Relaxed structures from a DFT study of an adlayer of atomic B on Ir(111)

They can include metastable forms and reference structures, such as a clean host or a free molecule. Learned potentials proposed many of the starting structures, and made any amorphous part.

A slab (BIr96), relaxed in rev-vdW-DF2 with the first 64 atoms held:
97
Lattice="10.9144 0 0 -5.4572 9.4522 0 0 0 27.5" pbc="T T F"
Ir 1.364 0.788 6
Ir 4.093 0.788 6
Ir 6.822 0.788 6
Ir 9.55 0.788 6
Ir 0 3.151 6
Ir 2.729 3.151 6
Ir 5.457 3.151 6
Ir 8.186 3.151 6
Ir -1.364 5.514 6
Ir 1.364 5.514 6
Ir 4.093 5.514 6
Ir 6.822 5.514 6
Ir -2.729 7.877 6
Ir 0 7.877 6
Ir 2.729 7.877 6
Ir 5.457 7.877 6
Ir 0 0 8.228
Ir 2.729 0 8.228
Ir 5.457 0 8.228
Ir 8.186 0 8.228
Ir -1.364 2.363 8.228
Ir 1.364 2.363 8.228
Ir 4.093 2.363 8.228
Ir 6.822 2.363 8.228
Ir -2.729 4.726 8.228
Ir 0 4.726 8.228
Ir 2.729 4.726 8.228
Ir 5.457 4.726 8.228
Ir -4.093 7.089 8.228
Ir -1.364 7.089 8.228
Ir 1.364 7.089 8.228
Ir 4.093 7.089 8.228
Ir 0 1.575 10.456
Ir 2.729 1.575 10.456
Ir 5.457 1.575 10.456
Ir 8.186 1.575 10.456
Ir -1.364 3.938 10.456
Ir 1.364 3.938 10.456
Ir 4.093 3.938 10.456
Ir 6.822 3.938 10.456
Ir -2.729 6.301 10.456
Ir 0 6.301 10.456
Ir 2.729 6.301 10.456
Ir 5.457 6.301 10.456
Ir -4.093 8.665 10.456
Ir -1.364 8.665 10.456
Ir 1.364 8.665 10.456
Ir 4.093 8.665 10.456
Ir 1.364 0.788 12.684
Ir 4.093 0.788 12.684
Ir 6.822 0.788 12.684
Ir 9.55 0.788 12.684
Ir 0 3.151 12.684
Ir 2.729 3.151 12.684
Ir 5.457 3.151 12.684
Ir 8.186 3.151 12.684
Ir -1.364 5.514 12.684
Ir 1.364 5.514 12.684
Ir 4.093 5.514 12.684
Ir 6.822 5.514 12.684
Ir -2.729 7.877 12.684
Ir 0 7.877 12.684
Ir 2.729 7.877 12.684
Ir 5.457 7.877 12.684
Ir -1.361 2.365 14.897
Ir 1.371 2.362 14.903
Ir 4.099 2.357 14.896
Ir 6.823 2.362 14.902
Ir -2.71 4.733 14.911
Ir 0 4.733 14.903
Ir 2.735 4.723 14.897
Ir 5.466 4.724 14.896
Ir -4.078 7.091 14.904
Ir -1.36 7.087 14.905
Ir 1.358 7.086 14.903
Ir 4.097 7.084 14.903
Ir -5.452 9.449 14.9
Ir -2.723 9.438 14.904
Ir 0.003 9.432 14.911
Ir 2.728 9.448 14.897
Ir 0.01 1.57 17.083
Ir 2.741 1.579 17.085
Ir 5.475 1.577 17.086
Ir 8.197 1.569 17.081
Ir -1.349 3.891 17.079
Ir 1.387 3.918 17.088
Ir 4.111 3.928 17.08
Ir 6.829 3.922 17.086
Ir -2.8 6.253 17.148
Ir 2.758 6.292 17.088
Ir 5.461 6.289 17.085
Ir -4.122 8.681 17.077
Ir 1.414 8.675 17.079
Ir 4.103 8.658 17.083
Ir -1.358 8.751 17.148
Ir 0.108 6.239 17.151
B -1.336 7.073 18.266

A slab (BIr96), relaxed in rev-vdW-DF2 with the first 64 atoms held:
97
Lattice="10.9144 0 0 -5.4572 9.4522 0 0 0 27.5" pbc="T T F"
Ir 1.364 0.788 6
Ir 4.093 0.788 6
Ir 6.822 0.788 6
Ir 9.55 0.788 6
Ir 0 3.151 6
Ir 2.729 3.151 6
Ir 5.457 3.151 6
Ir 8.186 3.151 6
Ir -1.364 5.514 6
Ir 1.364 5.514 6
Ir 4.093 5.514 6
Ir 6.822 5.514 6
Ir -2.729 7.877 6
Ir 0 7.877 6
Ir 2.729 7.877 6
Ir 5.457 7.877 6
Ir 0 0 8.228
Ir 2.729 0 8.228
Ir 5.457 0 8.228
Ir 8.186 0 8.228
Ir -1.364 2.363 8.228
Ir 1.364 2.363 8.228
Ir 4.093 2.363 8.228
Ir 6.822 2.363 8.228
Ir -2.729 4.726 8.228
Ir 0 4.726 8.228
Ir 2.729 4.726 8.228
Ir 5.457 4.726 8.228
Ir -4.093 7.089 8.228
Ir -1.364 7.089 8.228
Ir 1.364 7.089 8.228
Ir 4.093 7.089 8.228
Ir 0 1.575 10.456
Ir 2.729 1.575 10.456
Ir 5.457 1.575 10.456
Ir 8.186 1.575 10.456
Ir -1.364 3.938 10.456
Ir 1.364 3.938 10.456
Ir 4.093 3.938 10.456
Ir 6.822 3.938 10.456
Ir -2.729 6.301 10.456
Ir 0 6.301 10.456
Ir 2.729 6.301 10.456
Ir 5.457 6.301 10.456
Ir -4.093 8.665 10.456
Ir -1.364 8.665 10.456
Ir 1.364 8.665 10.456
Ir 4.093 8.665 10.456
Ir 1.364 0.788 12.684
Ir 4.093 0.788 12.684
Ir 6.822 0.788 12.684
Ir 9.55 0.788 12.684
Ir 0 3.151 12.684
Ir 2.729 3.151 12.684
Ir 5.457 3.151 12.684
Ir 8.186 3.151 12.684
Ir -1.364 5.514 12.684
Ir 1.364 5.514 12.684
Ir 4.093 5.514 12.684
Ir 6.822 5.514 12.684
Ir -2.729 7.877 12.684
Ir 0 7.877 12.684
Ir 2.729 7.877 12.684
Ir 5.457 7.877 12.684
Ir -1.36 2.361 14.884
Ir 1.363 2.364 14.903
Ir 4.097 2.361 14.893
Ir 6.832 2.367 14.905
Ir -2.714 4.731 14.915
Ir -0.003 4.728 14.917
Ir 2.727 4.727 14.903
Ir 5.469 4.726 14.902
Ir -1.361 7.074 14.915
Ir 1.369 7.087 14.884
Ir 4.096 7.088 14.902
Ir 6.817 7.091 14.884
Ir -2.723 9.442 14.902
Ir 0.002 9.441 14.905
Ir -5.455 9.45 14.902
Ir 2.732 9.45 14.902
Ir 0.008 1.567 17.081
Ir 2.743 1.566 17.078
Ir 5.474 1.566 17.082
Ir 8.203 1.572 17.078
Ir 1.416 3.909 17.09
Ir 4.108 3.931 17.078
Ir 6.798 3.914 17.086
Ir 2.74 6.299 17.081
Ir 5.469 6.298 17.078
Ir -4.084 8.656 17.078
Ir -1.355 8.697 17.086
Ir 1.376 8.652 17.078
Ir 4.098 8.662 17.083
Ir -1.34 3.865 17.186
Ir -2.782 6.332 17.192
Ir 0.075 6.317 17.186
B -1.37 5.517 18.359

A slab (B4Ir96), relaxed in rev-vdW-DF2 with the first 64 atoms held:
100
Lattice="10.9144 0 0 -5.4572 9.4522 0 0 0 27.5" pbc="T T F"
Ir 1.364 0.788 6
Ir 4.093 0.788 6
Ir 6.822 0.788 6
Ir 9.55 0.788 6
Ir 0 3.151 6
Ir 2.729 3.151 6
Ir 5.457 3.151 6
Ir 8.186 3.151 6
Ir -1.364 5.514 6
Ir 1.364 5.514 6
Ir 4.093 5.514 6
Ir 6.822 5.514 6
Ir -2.729 7.877 6
Ir 0 7.877 6
Ir 2.729 7.877 6
Ir 5.457 7.877 6
Ir 0 0 8.228
Ir 2.729 0 8.228
Ir 5.457 0 8.228
Ir 8.186 0 8.228
Ir -1.364 2.363 8.228
Ir 1.364 2.363 8.228
Ir 4.093 2.363 8.228
Ir 6.822 2.363 8.228
Ir -2.729 4.726 8.228
Ir 0 4.726 8.228
Ir 2.729 4.726 8.228
Ir 5.457 4.726 8.228
Ir -4.093 7.089 8.228
Ir -1.364 7.089 8.228
Ir 1.364 7.089 8.228
Ir 4.093 7.089 8.228
Ir 0 1.575 10.456
Ir 2.729 1.575 10.456
Ir 5.457 1.575 10.456
Ir 8.186 1.575 10.456
Ir -1.364 3.938 10.456
Ir 1.364 3.938 10.456
Ir 4.093 3.938 10.456
Ir 6.822 3.938 10.456
Ir -2.729 6.301 10.456
Ir 0 6.301 10.456
Ir 2.729 6.301 10.456
Ir 5.457 6.301 10.456
Ir -4.093 8.665 10.456
Ir -1.364 8.665 10.456
Ir 1.364 8.665 10.456
Ir 4.093 8.665 10.456
Ir 1.364 0.788 12.684
Ir 4.093 0.788 12.684
Ir 6.822 0.788 12.684
Ir 9.55 0.788 12.684
Ir 0 3.151 12.684
Ir 2.729 3.151 12.684
Ir 5.457 3.151 12.684
Ir 8.186 3.151 12.684
Ir -1.364 5.514 12.684
Ir 1.364 5.514 12.684
Ir 4.093 5.514 12.684
Ir 6.822 5.514 12.684
Ir -2.729 7.877 12.684
Ir 0 7.877 12.684
Ir 2.729 7.877 12.684
Ir 5.457 7.877 12.684
Ir -1.361 2.368 14.9
Ir 1.367 2.361 14.908
Ir 4.097 2.368 14.9
Ir 6.825 2.361 14.908
Ir -2.711 4.716 14.907
Ir -0.002 4.721 14.9
Ir 2.746 4.716 14.907
Ir 5.455 4.721 14.899
Ir -4.089 7.094 14.9
Ir -1.361 7.087 14.908
Ir 1.368 7.094 14.9
Ir 4.096 7.088 14.908
Ir -5.44 9.442 14.907
Ir -2.731 9.447 14.9
Ir 0.017 9.442 14.907
Ir 2.727 9.447 14.9
Ir -1.352 3.931 17.063
Ir 4.105 3.932 17.063
Ir -4.081 8.658 17.063
Ir 1.376 8.658 17.063
Ir -0.042 1.537 17.155
Ir 2.803 1.532 17.152
Ir 5.416 1.537 17.154
Ir 8.26 1.532 17.152
Ir 1.377 3.993 17.154
Ir 6.834 3.994 17.155
Ir -2.77 6.263 17.154
Ir 0.075 6.258 17.152
Ir 2.687 6.263 17.154
Ir 5.532 6.258 17.152
Ir -1.352 8.72 17.154
Ir 4.105 8.72 17.155
B 1.388 2.348 18.323
B 6.845 2.35 18.323
B -1.34 7.075 18.323
B 4.117 7.076 18.323

A slab (B4Ir96), relaxed in rev-vdW-DF2 with the first 64 atoms held:
100
Lattice="10.9144 0 0 -5.4572 9.4522 0 0 0 27.5" pbc="T T F"
Ir 1.364 0.788 6
Ir 4.093 0.788 6
Ir 6.822 0.788 6
Ir 9.55 0.788 6
Ir 0 3.151 6
Ir 2.729 3.151 6
Ir 5.457 3.151 6
Ir 8.186 3.151 6
Ir -1.364 5.514 6
Ir 1.364 5.514 6
Ir 4.093 5.514 6
Ir 6.822 5.514 6
Ir -2.729 7.877 6
Ir 0 7.877 6
Ir 2.729 7.877 6
Ir 5.457 7.877 6
Ir 0 0 8.228
Ir 2.729 0 8.228
Ir 5.457 0 8.228
Ir 8.186 0 8.228
Ir -1.364 2.363 8.228
Ir 1.364 2.363 8.228
Ir 4.093 2.363 8.228
Ir 6.822 2.363 8.228
Ir -2.729 4.726 8.228
Ir 0 4.726 8.228
Ir 2.729 4.726 8.228
Ir 5.457 4.726 8.228
Ir -4.093 7.089 8.228
Ir -1.364 7.089 8.228
Ir 1.364 7.089 8.228
Ir 4.093 7.089 8.228
Ir 0 1.575 10.456
Ir 2.729 1.575 10.456
Ir 5.457 1.575 10.456
Ir 8.186 1.575 10.456
Ir -1.364 3.938 10.456
Ir 1.364 3.938 10.456
Ir 4.093 3.938 10.456
Ir 6.822 3.938 10.456
Ir -2.729 6.301 10.456
Ir 0 6.301 10.456
Ir 2.729 6.301 10.456
Ir 5.457 6.301 10.456
Ir -4.093 8.665 10.456
Ir -1.364 8.665 10.456
Ir 1.364 8.665 10.456
Ir 4.093 8.665 10.456
Ir 1.364 0.788 12.684
Ir 4.093 0.788 12.684
Ir 6.822 0.788 12.684
Ir 9.55 0.788 12.684
Ir 0 3.151 12.684
Ir 2.729 3.151 12.684
Ir 5.457 3.151 12.684
Ir 8.186 3.151 12.684
Ir -1.364 5.514 12.684
Ir 1.364 5.514 12.684
Ir 4.093 5.514 12.684
Ir 6.822 5.514 12.684
Ir -2.729 7.877 12.684
Ir 0 7.877 12.684
Ir 2.729 7.877 12.684
Ir 5.457 7.877 12.684
Ir 0.007 0.004 14.909
Ir 8.2 0.003 14.901
Ir 4.092 2.343 14.903
Ir -1.353 2.367 14.905
Ir 1.358 2.355 14.91
Ir 6.831 2.367 14.895
Ir -2.719 4.727 14.916
Ir -0.003 4.718 14.918
Ir 2.722 4.716 14.884
Ir 5.457 4.721 14.893
Ir -4.077 7.097 14.906
Ir -1.361 7.089 14.885
Ir 1.354 7.087 14.896
Ir 4.093 7.088 14.894
Ir -2.723 9.445 14.886
Ir 0.001 9.444 14.891
Ir 0.059 1.535 17.138
Ir 8.112 1.527 17.138
Ir 5.486 1.575 17.075
Ir 4.095 3.924 17.08
Ir 6.775 3.942 17.071
Ir -1.361 3.991 17.138
Ir 1.419 3.95 17.082
Ir 2.734 6.287 17.083
Ir 5.413 6.269 17.086
Ir 4.083 8.613 17.076
Ir 1.398 8.664 17.075
Ir 2.742 1.635 17.189
Ir -2.813 6.229 17.184
Ir 0.089 6.254 17.198
Ir -4.182 8.62 17.185
Ir -1.269 8.693 17.169
B 9.546 2.344 18.293
B 2.665 0.095 18.463
B -1.309 6.933 18.455
B -2.704 7.874 18.62

A slab (B4Ir96), relaxed in rev-vdW-DF2 with the first 64 atoms held:
100
Lattice="10.9144 0 0 -5.4572 9.4522 0 0 0 27.5" pbc="T T F"
Ir 1.364 0.788 6
Ir 4.093 0.788 6
Ir 6.822 0.788 6
Ir 9.55 0.788 6
Ir 0 3.151 6
Ir 2.729 3.151 6
Ir 5.457 3.151 6
Ir 8.186 3.151 6
Ir -1.364 5.514 6
Ir 1.364 5.514 6
Ir 4.093 5.514 6
Ir 6.822 5.514 6
Ir -2.729 7.877 6
Ir 0 7.877 6
Ir 2.729 7.877 6
Ir 5.457 7.877 6
Ir 0 0 8.228
Ir 2.729 0 8.228
Ir 5.457 0 8.228
Ir 8.186 0 8.228
Ir -1.364 2.363 8.228
Ir 1.364 2.363 8.228
Ir 4.093 2.363 8.228
Ir 6.822 2.363 8.228
Ir -2.729 4.726 8.228
Ir 0 4.726 8.228
Ir 2.729 4.726 8.228
Ir 5.457 4.726 8.228
Ir -4.093 7.089 8.228
Ir -1.364 7.089 8.228
Ir 1.364 7.089 8.228
Ir 4.093 7.089 8.228
Ir 0 1.575 10.456
Ir 2.729 1.575 10.456
Ir 5.457 1.575 10.456
Ir 8.186 1.575 10.456
Ir -1.364 3.938 10.456
Ir 1.364 3.938 10.456
Ir 4.093 3.938 10.456
Ir 6.822 3.938 10.456
Ir -2.729 6.301 10.456
Ir 0 6.301 10.456
Ir 2.729 6.301 10.456
Ir 5.457 6.301 10.456
Ir -4.093 8.665 10.456
Ir -1.364 8.665 10.456
Ir 1.364 8.665 10.456
Ir 4.093 8.665 10.456
Ir 1.364 0.788 12.684
Ir 4.093 0.788 12.684
Ir 6.822 0.788 12.684
Ir 9.55 0.788 12.684
Ir 0 3.151 12.684
Ir 2.729 3.151 12.684
Ir 5.457 3.151 12.684
Ir 8.186 3.151 12.684
Ir -1.364 5.514 12.684
Ir 1.364 5.514 12.684
Ir 4.093 5.514 12.684
Ir 6.822 5.514 12.684
Ir -2.729 7.877 12.684
Ir 0 7.877 12.684
Ir 2.729 7.877 12.684
Ir 5.457 7.877 12.684
Ir 0.001 -0.001 14.898
Ir 8.187 0.007 14.895
Ir 1.379 2.354 14.914
Ir 4.094 2.37 14.895
Ir 6.822 2.362 14.898
Ir 9.545 2.358 14.895
Ir -2.714 4.718 14.914
Ir 0.001 4.733 14.895
Ir 2.729 4.725 14.898
Ir 5.452 4.721 14.895
Ir -4.092 7.096 14.895
Ir -1.364 7.088 14.898
Ir 1.359 7.084 14.895
Ir 4.107 7.081 14.914
Ir -2.734 9.448 14.895
Ir 0.014 9.444 14.914
Ir 8.245 1.54 17.138
Ir 2.761 1.556 17.069
Ir -1.332 3.919 17.069
Ir 4.152 3.904 17.138
Ir 0.059 6.266 17.138
Ir 5.49 6.282 17.069
Ir -4.034 8.63 17.138
Ir 1.397 8.645 17.069
Ir 5.404 1.538 17.154
Ir 0.005 1.639 17.154
Ir 1.311 3.901 17.154
Ir 6.827 4.002 17.154
Ir -2.782 6.264 17.154
Ir 2.734 6.365 17.154
Ir 4.04 8.627 17.154
Ir -1.359 8.728 17.154
B 6.841 2.35 18.316
B 2.749 4.714 18.316
B -1.345 7.077 18.316
B -5.437 9.44 18.316

A slab (B4Ir96), relaxed in rev-vdW-DF2 with the first 64 atoms held:
100
Lattice="10.9144 0 0 -5.4572 9.4522 0 0 0 27.5" pbc="T T F"
Ir 1.364 0.788 6
Ir 4.093 0.788 6
Ir 6.822 0.788 6
Ir 9.55 0.788 6
Ir 0 3.151 6
Ir 2.729 3.151 6
Ir 5.457 3.151 6
Ir 8.186 3.151 6
Ir -1.364 5.514 6
Ir 1.364 5.514 6
Ir 4.093 5.514 6
Ir 6.822 5.514 6
Ir -2.729 7.877 6
Ir 0 7.877 6
Ir 2.729 7.877 6
Ir 5.457 7.877 6
Ir 0 0 8.228
Ir 2.729 0 8.228
Ir 5.457 0 8.228
Ir 8.186 0 8.228
Ir -1.364 2.363 8.228
Ir 1.364 2.363 8.228
Ir 4.093 2.363 8.228
Ir 6.822 2.363 8.228
Ir -2.729 4.726 8.228
Ir 0 4.726 8.228
Ir 2.729 4.726 8.228
Ir 5.457 4.726 8.228
Ir -4.093 7.089 8.228
Ir -1.364 7.089 8.228
Ir 1.364 7.089 8.228
Ir 4.093 7.089 8.228
Ir 0 1.575 10.456
Ir 2.729 1.575 10.456
Ir 5.457 1.575 10.456
Ir 8.186 1.575 10.456
Ir -1.364 3.938 10.456
Ir 1.364 3.938 10.456
Ir 4.093 3.938 10.456
Ir 6.822 3.938 10.456
Ir -2.729 6.301 10.456
Ir 0 6.301 10.456
Ir 2.729 6.301 10.456
Ir 5.457 6.301 10.456
Ir -4.093 8.665 10.456
Ir -1.364 8.665 10.456
Ir 1.364 8.665 10.456
Ir 4.093 8.665 10.456
Ir 1.364 0.788 12.684
Ir 4.093 0.788 12.684
Ir 6.822 0.788 12.684
Ir 9.55 0.788 12.684
Ir 0 3.151 12.684
Ir 2.729 3.151 12.684
Ir 5.457 3.151 12.684
Ir 8.186 3.151 12.684
Ir -1.364 5.514 12.684
Ir 1.364 5.514 12.684
Ir 4.093 5.514 12.684
Ir 6.822 5.514 12.684
Ir -2.729 7.877 12.684
Ir 0 7.877 12.684
Ir 2.729 7.877 12.684
Ir 5.457 7.877 12.684
Ir 0.009 0.002 14.904
Ir 2.729 0.005 14.912
Ir 8.191 0.003 14.904
Ir 4.089 2.349 14.887
Ir 6.829 2.345 14.9
Ir -1.354 2.356 14.902
Ir 1.361 2.359 14.909
Ir -2.716 4.74 14.917
Ir 0.004 4.727 14.878
Ir 2.717 4.727 14.905
Ir 5.462 4.726 14.895
Ir -4.096 7.099 14.884
Ir -1.355 7.084 14.916
Ir 1.368 7.085 14.886
Ir 4.109 7.09 14.9
Ir 0.002 9.439 14.9
Ir 0.013 1.624 17.136
Ir 2.745 1.607 17.073
Ir 8.184 1.593 17.063
Ir 5.459 1.667 17.146
Ir 4.101 3.942 17.087
Ir 6.792 3.923 17.079
Ir 2.775 6.301 17.076
Ir 5.486 6.261 17.07
Ir -4.007 8.601 17.144
Ir 1.454 8.609 17.145
Ir 4.056 8.612 17.143
Ir -1.429 3.862 17.169
Ir 1.444 3.904 17.205
Ir -2.744 6.294 17.238
Ir 0.059 6.341 17.156
Ir -1.401 8.652 17.151
B 5.498 0.016 18.296
B -5.427 9.432 18.299
B 0.054 4.672 18.452
B -1.387 5.532 18.508

A slab (B8Ir96), relaxed in rev-vdW-DF2 with the first 64 atoms held:
104
Lattice="10.9144 0 0 -5.4572 9.4522 0 0 0 27.5" pbc="T T F"
Ir 1.364 0.788 6
Ir 4.093 0.788 6
Ir 6.822 0.788 6
Ir 9.55 0.788 6
Ir 0 3.151 6
Ir 2.729 3.151 6
Ir 5.457 3.151 6
Ir 8.186 3.151 6
Ir -1.364 5.514 6
Ir 1.364 5.514 6
Ir 4.093 5.514 6
Ir 6.822 5.514 6
Ir -2.729 7.877 6
Ir 0 7.877 6
Ir 2.729 7.877 6
Ir 5.457 7.877 6
Ir 0 0 8.228
Ir 2.729 0 8.228
Ir 5.457 0 8.228
Ir 8.186 0 8.228
Ir -1.364 2.363 8.228
Ir 1.364 2.363 8.228
Ir 4.093 2.363 8.228
Ir 6.822 2.363 8.228
Ir -2.729 4.726 8.228
Ir 0 4.726 8.228
Ir 2.729 4.726 8.228
Ir 5.457 4.726 8.228
Ir -4.093 7.089 8.228
Ir -1.364 7.089 8.228
Ir 1.364 7.089 8.228
Ir 4.093 7.089 8.228
Ir 0 1.575 10.456
Ir 2.729 1.575 10.456
Ir 5.457 1.575 10.456
Ir 8.186 1.575 10.456
Ir -1.364 3.938 10.456
Ir 1.364 3.938 10.456
Ir 4.093 3.938 10.456
Ir 6.822 3.938 10.456
Ir -2.729 6.301 10.456
Ir 0 6.301 10.456
Ir 2.729 6.301 10.456
Ir 5.457 6.301 10.456
Ir -4.093 8.665 10.456
Ir -1.364 8.665 10.456
Ir 1.364 8.665 10.456
Ir 4.093 8.665 10.456
Ir 1.364 0.788 12.684
Ir 4.093 0.788 12.684
Ir 6.822 0.788 12.684
Ir 9.55 0.788 12.684
Ir 0 3.151 12.684
Ir 2.729 3.151 12.684
Ir 5.457 3.151 12.684
Ir 8.186 3.151 12.684
Ir -1.364 5.514 12.684
Ir 1.364 5.514 12.684
Ir 4.093 5.514 12.684
Ir 6.822 5.514 12.684
Ir -2.729 7.877 12.684
Ir 0 7.877 12.684
Ir 2.729 7.877 12.684
Ir 5.457 7.877 12.684
Ir 2.722 0.008 14.921
Ir 8.179 0.009 14.921
Ir 4.093 2.349 14.899
Ir 9.551 2.349 14.899
Ir 1.357 2.365 14.873
Ir 6.814 2.365 14.873
Ir 0.009 4.721 14.885
Ir 2.722 4.735 14.921
Ir 5.466 4.721 14.885
Ir 8.179 4.735 14.921
Ir -1.364 7.075 14.899
Ir 1.356 7.091 14.873
Ir 4.093 7.075 14.899
Ir 6.814 7.091 14.873
Ir -5.448 9.447 14.886
Ir 0.009 9.447 14.885
Ir 0.074 1.613 17.143
Ir 5.531 1.613 17.143
Ir 0.074 6.34 17.143
Ir 5.532 6.339 17.143
Ir 2.766 1.593 17.201
Ir 8.223 1.592 17.201
Ir -1.402 3.895 17.154
Ir 1.404 3.88 17.187
Ir 4.056 3.895 17.154
Ir 6.862 3.88 17.186
Ir -2.691 6.319 17.201
Ir 2.766 6.319 17.201
Ir -4.053 8.606 17.187
Ir -1.402 8.621 17.154
Ir 1.404 8.606 17.186
Ir 4.055 8.621 17.154
B 4.076 0.817 18.52
B 9.534 0.819 18.52
B 0.06 4.694 18.467
B 5.517 4.694 18.467
B -1.381 5.543 18.52
B 4.076 5.544 18.52
B -5.398 9.418 18.467
B 0.06 9.42 18.467

A slab (B8Ir96), relaxed in rev-vdW-DF2 with the first 64 atoms held:
104
Lattice="10.9144 0 0 -5.4572 9.4522 0 0 0 27.5" pbc="T T F"
Ir 1.364 0.788 6
Ir 4.093 0.788 6
Ir 6.822 0.788 6
Ir 9.55 0.788 6
Ir 0 3.151 6
Ir 2.729 3.151 6
Ir 5.457 3.151 6
Ir 8.186 3.151 6
Ir -1.364 5.514 6
Ir 1.364 5.514 6
Ir 4.093 5.514 6
Ir 6.822 5.514 6
Ir -2.729 7.877 6
Ir 0 7.877 6
Ir 2.729 7.877 6
Ir 5.457 7.877 6
Ir 0 0 8.228
Ir 2.729 0 8.228
Ir 5.457 0 8.228
Ir 8.186 0 8.228
Ir -1.364 2.363 8.228
Ir 1.364 2.363 8.228
Ir 4.093 2.363 8.228
Ir 6.822 2.363 8.228
Ir -2.729 4.726 8.228
Ir 0 4.726 8.228
Ir 2.729 4.726 8.228
Ir 5.457 4.726 8.228
Ir -4.093 7.089 8.228
Ir -1.364 7.089 8.228
Ir 1.364 7.089 8.228
Ir 4.093 7.089 8.228
Ir 0 1.575 10.456
Ir 2.729 1.575 10.456
Ir 5.457 1.575 10.456
Ir 8.186 1.575 10.456
Ir -1.364 3.938 10.456
Ir 1.364 3.938 10.456
Ir 4.093 3.938 10.456
Ir 6.822 3.938 10.456
Ir -2.729 6.301 10.456
Ir 0 6.301 10.456
Ir 2.729 6.301 10.456
Ir 5.457 6.301 10.456
Ir -4.093 8.665 10.456
Ir -1.364 8.665 10.456
Ir 1.364 8.665 10.456
Ir 4.093 8.665 10.456
Ir 1.364 0.788 12.684
Ir 4.093 0.788 12.684
Ir 6.822 0.788 12.684
Ir 9.55 0.788 12.684
Ir 0 3.151 12.684
Ir 2.729 3.151 12.684
Ir 5.457 3.151 12.684
Ir 8.186 3.151 12.684
Ir -1.364 5.514 12.684
Ir 1.364 5.514 12.684
Ir 4.093 5.514 12.684
Ir 6.822 5.514 12.684
Ir -2.729 7.877 12.684
Ir 0 7.877 12.684
Ir 2.729 7.877 12.684
Ir 5.457 7.877 12.684
Ir 0 0.004 14.891
Ir 2.731 -0.001 14.89
Ir 5.46 0.001 14.896
Ir 8.182 0.005 14.896
Ir 4.099 2.35 14.883
Ir 1.361 2.351 14.901
Ir 6.833 2.363 14.916
Ir 9.549 2.356 14.883
Ir -2.729 4.731 14.873
Ir -0.006 4.743 14.899
Ir 2.729 4.73 14.893
Ir 5.475 4.734 14.892
Ir -4.092 7.111 14.907
Ir -1.355 7.082 14.899
Ir 1.371 7.11 14.895
Ir 4.096 7.093 14.884
Ir -1.296 3.895 17.144
Ir 1.412 3.939 17.08
Ir 4.102 3.971 17.083
Ir 2.731 6.272 17.071
Ir 5.442 6.29 17.061
Ir 0.027 1.645 17.161
Ir 8.177 1.631 17.157
Ir 2.73 1.671 17.163
Ir 5.47 1.672 17.172
Ir 6.778 3.936 17.195
Ir -2.753 6.345 17.15
Ir 0.041 6.266 17.215
Ir -1.348 8.63 17.158
Ir 4.101 8.586 17.16
Ir -4.084 8.618 17.263
Ir 1.368 8.585 17.267
B 0.086 0.037 18.537
B 8.106 0.031 18.53
B 2.652 0.066 18.533
B 5.56 0.06 18.53
B 8.159 4.69 18.47
B -1.312 5.539 18.52
B 4.105 0.795 18.722
B 9.554 0.781 18.707

A slab (B8Ir96), relaxed in rev-vdW-DF2 with the first 64 atoms held:
104
Lattice="10.9144 0 0 -5.4572 9.4522 0 0 0 27.5" pbc="T T F"
Ir 1.364 0.788 6
Ir 4.093 0.788 6
Ir 6.822 0.788 6
Ir 9.55 0.788 6
Ir 0 3.151 6
Ir 2.729 3.151 6
Ir 5.457 3.151 6
Ir 8.186 3.151 6
Ir -1.364 5.514 6
Ir 1.364 5.514 6
Ir 4.093 5.514 6
Ir 6.822 5.514 6
Ir -2.729 7.877 6
Ir 0 7.877 6
Ir 2.729 7.877 6
Ir 5.457 7.877 6
Ir 0 0 8.228
Ir 2.729 0 8.228
Ir 5.457 0 8.228
Ir 8.186 0 8.228
Ir -1.364 2.363 8.228
Ir 1.364 2.363 8.228
Ir 4.093 2.363 8.228
Ir 6.822 2.363 8.228
Ir -2.729 4.726 8.228
Ir 0 4.726 8.228
Ir 2.729 4.726 8.228
Ir 5.457 4.726 8.228
Ir -4.093 7.089 8.228
Ir -1.364 7.089 8.228
Ir 1.364 7.089 8.228
Ir 4.093 7.089 8.228
Ir 0 1.575 10.456
Ir 2.729 1.575 10.456
Ir 5.457 1.575 10.456
Ir 8.186 1.575 10.456
Ir -1.364 3.938 10.456
Ir 1.364 3.938 10.456
Ir 4.093 3.938 10.456
Ir 6.822 3.938 10.456
Ir -2.729 6.301 10.456
Ir 0 6.301 10.456
Ir 2.729 6.301 10.456
Ir 5.457 6.301 10.456
Ir -4.093 8.665 10.456
Ir -1.364 8.665 10.456
Ir 1.364 8.665 10.456
Ir 4.093 8.665 10.456
Ir 1.364 0.788 12.684
Ir 4.093 0.788 12.684
Ir 6.822 0.788 12.684
Ir 9.55 0.788 12.684
Ir 0 3.151 12.684
Ir 2.729 3.151 12.684
Ir 5.457 3.151 12.684
Ir 8.186 3.151 12.684
Ir -1.364 5.514 12.684
Ir 1.364 5.514 12.684
Ir 4.093 5.514 12.684
Ir 6.822 5.514 12.684
Ir -2.729 7.877 12.684
Ir 0 7.877 12.684
Ir 2.729 7.877 12.684
Ir 5.457 7.877 12.684
Ir 2.728 0.014 14.885
Ir 5.461 0.005 14.9
Ir 8.175 0.019 14.898
Ir 10.908 0.002 14.88
Ir -1.356 2.361 14.918
Ir 1.352 2.354 14.913
Ir 4.106 2.355 14.895
Ir 6.83 2.359 14.892
Ir -2.732 4.736 14.873
Ir -0.003 4.726 14.876
Ir 2.745 4.732 14.892
Ir 5.461 4.723 14.89
Ir -1.354 7.087 14.886
Ir 1.368 7.082 14.895
Ir 4.104 7.094 14.912
Ir 6.814 7.088 14.905
Ir 2.731 1.554 17.062
Ir -1.403 3.934 17.146
Ir 6.875 3.977 17.146
Ir -2.704 6.28 17.06
Ir 2.724 6.277 17.066
Ir -1.445 8.587 17.118
Ir 1.447 8.579 17.126
Ir 8.216 1.546 17.165
Ir 1.45 3.905 17.151
Ir 4.051 3.898 17.158
Ir 0.007 6.316 17.186
Ir -4.04 8.649 17.16
Ir 4.052 8.651 17.172
Ir 5.413 1.525 17.267
Ir 5.455 6.307 17.338
Ir 0.009 1.59 17.355
B -0.007 9.197 18.336
B 6.971 2.286 18.521
B 0.041 4.813 18.504
B 0.026 0.004 18.584
B 0.007 3.177 18.586
B 5.349 4.75 18.581
B 5.466 7.841 18.614
B 5.567 3.151 18.755
